Relaxed crystal structures

Sn8IF31 (P4mm), relaxed in optB86b-vdW:
{"group": "P4mm", "cell": {"a": 8.278, "c": 9.445}, "sites": [["Sn", "1a", 0, 0, 0.9802], ["Sn", "2c", 0.5, 0, -0.0187], ["Sn", "1b", 0.5, 0.5, -0.012], ["Sn", "4d", 0.2511, 0.2511, 0.5633], ["I", "1a", 0, 0, 0.2561], ["F", "1a", 0, 0, 0.7786], ["F", "2c", 0.5, 0, 0.1824], ["F", "2c", 0.5, 0, 0.7792], ["F", "1b", 0.5, 0.5, 0.1881], ["F", "1b", 0.5, 0.5, 0.7862], ["F", "4e", 0.2539, 0, 0.9766], ["F", "4f", 0.2505, 0.5, -0.0136], ["F", "4e", 0.2469, 0, 0.5495], ["F", "4f", 0.2475, 0.5, 0.5704], ["F", "4d", 0.2657, 0.2657, 0.3638], ["F", "4d", 0.2443, 0.2443, 0.7639]]}

BiSn7F32 (P4/mmm), relaxed in optB86b-vdW:
{"group": "P4/mmm", "cell": {"a": 8.316, "c": 7.909}, "sites": [["Bi", "1a", 0, 0, 0], ["Sn", "1c", 0.5, 0.5, 0], ["Sn", "2f", 0, 0.5, 0], ["Sn", "4k", 0.2501, 0.2501, 0.5], ["F", "2g", 0, 0, 0.2621], ["F", "2h", 0.5, 0.5, 0.2405], ["F", "4i", 0, 0.5, 0.2413], ["F", "4l", 0.26, 0, 0], ["F", "4m", 0.2535, 0, 0.5], ["F", "4n", 0.2508, 0.5, 0], ["F", "4o", 0.2516, 0.5, 0.5], ["F", "8r", 0.2487, 0.2487, 0.2596]]}

Sn7MoF32 (P4/mmm), relaxed in optB86b-vdW:
{"group": "P4/mmm", "cell": {"a": 8.222, "c": 7.915}, "sites": [["Mo", "1a", 0, 0, 0], ["Sn", "1c", 0.5, 0.5, 0], ["Sn", "2f", 0, 0.5, 0], ["Sn", "4k", 0.2501, 0.2501, 0.5], ["F", "2g", 0, 0, 0.2365], ["F", "2h", 0.5, 0.5, 0.2405], ["F", "4i", 0, 0.5, 0.2401], ["F", "4l", 0.2465, 0, 0], ["F", "4m", 0.249, 0, 0.5], ["F", "4n", 0.2496, 0.5, 0], ["F", "4o", 0.2496, 0.5, 0.5], ["F", "8r", 0.2493, 0.2493, 0.2593]]}

HgSn7F32 (P4/mmm), relaxed in optB86b-vdW:
{"group": "P4/mmm", "cell": {"a": 8.287, "c": 7.897}, "sites": [["Hg", "1a", 0, 0, 0], ["Sn", "1c", 0.5, 0.5, 0], ["Sn", "2f", 0, 0.5, 0], ["Sn", "4k", 0.2505, 0.2505, 0.5], ["F", "2g", 0, 0, 0.2434], ["F", "2h", 0.5, 0.5, 0.2412], ["F", "4i", 0, 0.5, 0.2424], ["F", "4l", 0.2592, 0, 0], ["F", "4m", 0.2461, 0, 0.5], ["F", "4n", 0.2508, 0.5, 0], ["F", "4o", 0.2494, 0.5, 0.5], ["F", "8r", 0.2492, 0.2492, 0.2596]]}

PdSn7F32 (P4/mmm), relaxed in optB86b-vdW:
{"group": "P4/mmm", "cell": {"a": 8.19, "c": 7.893}, "sites": [["Pd", "1a", 0, 0, 0], ["Sn", "1c", 0.5, 0.5, 0], ["Sn", "2f", 0, 0.5, 0], ["Sn", "4k", 0.2497, 0.2497, 0.5], ["F", "2g", 0, 0, 0.2424], ["F", "2h", 0.5, 0.5, 0.2405], ["F", "4i", 0, 0.5, 0.2399], ["F", "4l", 0.2409, 0, 0], ["F", "4m", 0.2519, 0, 0.5], ["F", "4n", 0.249, 0.5, 0], ["F", "4o", 0.249, 0.5, 0.5], ["F", "8r", 0.2518, 0.2518, 0.2591]]}
